Relaxed structures: P63/mmc Be(0001) on P-3m1 Pd3P2S8(0001)

9 cells of Be(0001) on 1 of Pd3P2S8(0001), with [1-210] along [11-20]; the film is strained by +1.2% and +1.2% in the plane and +0.1% along its normal. The learned potential PET-MAD placed the film on the substrate, for up to three pairs of terminations. DFT then relaxed up to 6 Å on each side of the interface, with the rest of the substrate held and the rest of the film rigid, and the same atoms of each slab alone.

The interface (Be54P6Pd9S24), relaxed in r2SCAN+rVV10:
93
Lattice="6.8632 0 0 -3.4316 5.9437 0 0 0 46.08" pbc="T T F"
S 3.428 1.979 6.846
P 3.432 1.985 8.743
S 1.843 1.07 9.811
S 5.018 1.069 9.813
S 3.434 3.817 9.811
Pd 3.429 0 11.166
Pd -1.714 2.975 11.169
Pd 1.711 2.977 11.165
S 0.001 2.13 12.518
S -1.588 4.881 12.522
S 1.585 4.881 12.518
P 0 3.963 13.581
S 3.432 1.981 14.104
S 0 3.963 15.487
P 3.432 1.981 16.01
S 1.845 1.066 17.064
S 5.018 1.066 17.064
S 3.432 3.813 17.064
Pd 3.432 0 18.426
Pd -1.716 2.972 18.426
Pd 1.716 2.972 18.426
S 0 2.131 19.787
S -1.586 4.878 19.787
S 1.586 4.878 19.787
P 0 3.963 20.841
S 3.432 1.981 21.365
S 0 3.963 22.747
P 3.432 1.981 23.271
S 1.841 1.059 24.318
S 5.032 1.078 24.325
S 3.457 3.815 24.329
Pd -1.697 2.974 25.727
Pd 1.727 2.981 25.668
Pd 0.017 5.938 25.667
S 1.648 4.909 26.966
S 0.018 2.178 27.088
S -1.528 4.854 27.09
P 0.127 4.023 28.194
S 2.916 1.65 28.708
Be 2.866 0.279 30.222
Be 1.7 2.299 30.221
Be 4.097 2.341 30.201
Be 0.564 4.26 30.221
Be 0.524 0.277 30.271
Be 5.257 0.301 30.295
Be -0.572 2.273 30.299
Be -1.724 4.272 30.298
Be 2.91 4.362 30.294
Be 0.6 1.617 32.043
Be 1.76 3.601 32.029
Be -1.702 5.616 32.043
Be 0.594 5.611 32.029
Be 2.882 1.626 32.117
Be 5.154 1.624 32.056
Be -0.561 3.603 32.061
Be 4.007 3.598 32.056
Be 2.893 5.597 32.134
Be 0.601 4.274 33.837
Be 0.603 0.319 33.868
Be 2.881 0.305 33.862
Be 5.162 0.315 33.872
Be -0.548 2.282 33.874
Be 1.732 2.293 33.861
Be 4.029 2.296 33.858
Be -1.7 4.28 33.873
Be 2.88 4.265 33.871
Be 0.599 1.628 35.668
Be 2.886 1.628 35.668
Be 5.174 1.628 35.668
Be -0.545 3.609 35.668
Be 1.742 3.609 35.668
Be 4.03 3.609 35.668
Be -1.689 5.59 35.668
Be 0.599 5.59 35.668
Be 2.886 5.59 35.668
Be 0.596 0.306 37.453
Be 2.883 0.306 37.453
Be 5.171 0.306 37.453
Be -0.548 2.287 37.453
Be 1.739 2.287 37.453
Be 4.027 2.287 37.453
Be -1.692 4.268 37.453
Be 0.596 4.268 37.453
Be 2.883 4.268 37.453
Be 0.597 1.625 39.278
Be 2.885 1.625 39.278
Be 5.173 1.625 39.278
Be -0.547 3.606 39.278
Be 1.741 3.606 39.278
Be 4.029 3.606 39.278
Be -1.691 5.587 39.278
Be 0.597 5.587 39.278
Be 2.885 5.587 39.278

The strained slab of P63/mmc Be(0001) alone (Be54), relaxed in r2SCAN+rVV10:
54
Lattice="6.8632 0 0 -3.4316 5.9437 0 0 0 22.4" pbc="T T F"
Be 0.6 0.32 6.668
Be 2.887 0.32 6.668
Be 5.175 0.32 6.668
Be -0.544 2.302 6.668
Be 1.743 2.302 6.668
Be 4.031 2.302 6.668
Be -1.688 4.283 6.668
Be 0.6 4.283 6.668
Be 2.887 4.283 6.668
Be 0.606 1.638 8.494
Be 2.894 1.638 8.494
Be 5.181 1.638 8.494
Be -0.538 3.619 8.494
Be 1.75 3.619 8.494
Be 4.038 3.619 8.494
Be -1.682 5.601 8.494
Be 0.606 5.601 8.494
Be 2.894 5.601 8.494
Be 0.607 0.317 10.292
Be 2.895 0.317 10.292
Be 5.183 0.317 10.292
Be -0.537 2.298 10.292
Be 1.751 2.298 10.292
Be 4.039 2.298 10.292
Be -1.681 4.279 10.292
Be 0.607 4.279 10.292
Be 2.895 4.279 10.292
Be 0.615 1.634 12.089
Be 2.902 1.634 12.089
Be 5.19 1.634 12.089
Be -0.529 3.615 12.089
Be 1.759 3.615 12.089
Be 4.046 3.615 12.089
Be -1.673 5.596 12.089
Be 0.615 5.596 12.089
Be 2.902 5.596 12.089
Be 0.612 0.312 13.873
Be 2.899 0.312 13.873
Be 5.187 0.312 13.873
Be -0.532 2.293 13.873
Be 1.756 2.293 13.873
Be 4.043 2.293 13.873
Be -1.676 4.274 13.873
Be 0.612 4.274 13.873
Be 2.899 4.274 13.873
Be 0.613 1.631 15.699
Be 2.901 1.631 15.699
Be 5.189 1.631 15.699
Be -0.531 3.612 15.699
Be 1.757 3.612 15.699
Be 4.045 3.612 15.699
Be -1.674 5.593 15.699
Be 0.613 5.593 15.699
Be 2.901 5.593 15.699
